Relaxed surfaces of Cs2SnO3 (Cmcm)

Miller indices refer to the conventional cell with roughly a = 11.3 Å, b = 7.8 Å, c = 5.8 Å. A slab's termination, or an adsorbate's site, needn't be the most stable one. Unless it was free, the lattice is the bulk crystal's, which may come from another functional.

A (100) slab (8 Cs, 12 O and 4 Sn atoms), relaxed in r2SCAN:
24
Lattice="5.8294 0 0 0 7.8009 0 0 0 25.6652" pbc="T T F"
Cs 1.457 2.51 8.166
Cs 4.372 5.291 8.166
O 0 0 8.719
O 2.915 0 8.719
Sn 4.372 0.662 10.021
O 4.372 2.613 9.978
O 1.457 5.188 9.978
Sn 1.457 7.139 10.021
O 0 0 11.364
O 2.915 0 11.364
Cs 1.457 2.773 11.83
Cs 4.372 5.028 11.83
Cs 4.372 1.128 13.835
Cs 1.457 6.673 13.835
O 0 3.9 14.301
O 2.915 3.9 14.301
Sn 1.457 3.239 15.644
Sn 4.372 4.562 15.644
O 1.457 1.287 15.687
O 4.372 6.514 15.687
O 0 3.9 16.946
O 2.915 3.9 16.946
Cs 4.372 1.39 17.5
Cs 1.457 6.411 17.5

A (110) slab (8 Cs, 12 O and 4 Sn atoms), relaxed in r2SCAN with the first 6 atoms held:
24
Lattice="5.8294 0 0 0 6.8568 0 0 0 29.012" pbc="T T F"
Cs 4.372 6.206 12.532
O 1.457 0.945 13.429
Cs 1.457 4.91 14.406
Cs 4.372 2.348 14.606
O 4.372 6.313 15.583
Cs 1.457 1.052 16.48
Cs 4.372 0.108 8.414
O 4.372 4.331 9.492
Cs 1.457 5.29 10.124
O 2.939 1.406 10.512
O 5.805 1.406 10.512
Sn 4.372 2.894 10.818
Sn 1.457 2.046 11.819
O 0.018 3.515 12.126
O 2.897 3.515 12.126
O 2.933 3.743 16.886
O 5.811 3.743 16.886
Sn 4.372 5.212 17.193
Sn 1.457 4.365 18.194
O 0.024 5.852 18.5
O 2.891 5.852 18.5
Cs 4.372 1.969 18.888
O 1.457 2.927 19.52
Cs 1.457 0.293 20.598

A (311) slab (16 Cs, 24 O and 8 Sn atoms), relaxed in r2SCAN with the first 22 atoms held:
48
Lattice="8.9999 0 0 0.395 9.7303 0 0 0 27.2381" pbc="T T F"
O 4.875 3.66 11.727
Sn 6.932 3.933 11.665
Cs 4.313 6.769 11.806
Cs 0.979 0.285 11.895
O 7.417 8.253 11.914
Cs 4.819 0.575 12.415
O 7.775 2.338 12.395
Cs 1.879 3.822 12.504
Sn 8.261 6.658 12.645
O 1.318 6.931 12.583
O 6.762 5.329 13.191
O 3.206 8.601 14.047
Sn 1.707 7.272 14.593
Cs 7.694 0.378 14.735
O 8.65 6.999 14.655
O 1.798 1.862 14.843
Cs 4.755 3.624 14.823
Cs 8.594 3.915 15.343
O 2.551 5.677 15.324
Cs 5.655 7.161 15.432
O 4.699 0.54 15.511
Sn 2.642 0.267 15.573
O 4.468 1.81 8.264
Cs 5.759 6.373 8.397
O 1.162 0.374 8.593
Cs 0.563 3.336 8.842
Sn 3.052 0.586 8.978
O 3.471 4.87 9.202
Cs 7.029 0.386 9.405
Cs 1.519 7.033 9.403
O 4.286 8.653 9.531
O 6.487 3.539 9.636
Sn 4.441 3.27 9.757
O 2.964 1.959 10.474
O 8.418 5.257 11.093
O 1.55 8.673 16.145
O 6.609 2.241 16.764
Sn 5.133 0.93 17.481
O 3.086 0.661 17.602
O 5.682 5.277 17.708
Cs 2.544 3.814 17.833
Cs 8.45 6.897 17.835
O 6.498 9.06 18.036
Sn 6.522 3.614 18.26
Cs 9.01 0.864 18.396
O 8.411 3.826 18.645
Cs 4.209 7.557 18.841
O 5.105 2.39 18.975

A (111) slab (12 Cs, 18 O and 6 Sn atoms), relaxed in r2SCAN with the first 14 atoms held:
36
Lattice="6.8568 0 0 2.4194 8.6686 0 0 0 28.8256" pbc="T T F"
Cs 3.07 5.947 12.007
Cs 1.368 1.065 12.504
O 5.763 7.28 12.765
Cs 6.928 4.412 13.401
Sn 7.224 8.428 13.691
O 5.532 1.692 13.904
O 2.964 3.689 14.058
O 8.331 7.243 14.767
O 3.343 0.571 14.922
Sn 4.071 2.504 15.135
Cs 4.366 6.52 15.424
O 5.532 3.652 16.061
Cs 0.65 1.198 16.321
Cs 8.224 4.985 16.819
O 6.2 3.645 8.181
Cs 4.147 5.768 8.153
Cs 0.353 0.793 8.839
O 7.927 6.404 9.523
Sn 7.218 4.514 9.56
O 5.155 8.255 9.8
O 1.554 3.355 10.549
O 5.764 5.285 10.742
Cs 4.301 2.48 10.783
Sn 6.467 7.258 10.821
O 7.912 8.429 11.69
O 3.382 2.503 17.136
Sn 4.827 3.673 18.005
Cs 6.993 8.452 18.043
O 5.53 5.647 18.084
O 2.883 7.577 18.276
O 6.14 2.676 19.025
O 3.367 4.528 19.302
Sn 4.076 6.418 19.266
Cs 1.665 1.47 19.987
O 5.095 7.287 20.645
Cs 7.147 5.163 20.673
